Relaxed structures from a DFT study of gaseous S2F10; name: disulfur decafluoride

They can include metastable forms and fragments. An ion may have rearranged or come apart. Learned potentials proposed many of the starting structures.

The neutral form of the molecule with SMILES FS(F)(F)(F)(F)S(F)(F)(F)(F)F (10 F and 2 S atoms, singlet), relaxed in ωB97X-D3(BJ):
12
pbc="F F F"
F 2.703 -0.096 0.07
S 1.135 -0.04 0.029
F 1.118 -1.351 -0.857
F 1.208 0.845 -1.281
F 1.166 1.271 0.914
F 1.077 -0.925 1.339
S -1.135 0.04 -0.029
F -1.204 -1.512 0.269
F -1.171 0.339 1.524
F -1.081 1.593 -0.326
F -1.113 -0.259 -1.582
F -2.703 0.095 -0.069

The cation of the molecule with SMILES FS(F)(F)(F)(F)S(F)(F)(F)(F)F (10 F and 2 S atoms, charge +1, doublet), relaxed in ωB97X-D3(BJ):
12
pbc="F F F"
F 2.934 -0.172 0.154
S 1.429 -0.084 0.076
F 1.234 -1.348 -0.809
F 1.379 0.797 -1.206
F 1.291 1.201 0.942
F 1.144 -0.946 1.34
S -1.429 0.084 -0.075
F -1.368 -1.443 0.217
F -1.327 0.361 1.452
F -1.156 1.591 -0.348
F -1.196 -0.214 -1.585
F -2.934 0.174 -0.157

The anion of the molecule with SMILES FS(F)(F)(F)(F)S(F)(F)(F)(F)F (10 F and 2 S atoms, charge -1, doublet), relaxed in ωB97X-D3(BJ):
12
pbc="F F F"
F 2.932 -0.131 0.124
S 1.338 -0.059 0.057
F 1.394 -1.428 -0.875
F 1.515 0.87 -1.303
F 1.44 1.303 0.996
F 1.316 -0.996 1.424
S -1.339 0.06 -0.057
F -1.499 -1.561 0.248
F -1.473 0.373 1.565
F -1.333 1.687 -0.367
F -1.359 -0.247 -1.685
F -2.933 0.128 -0.127
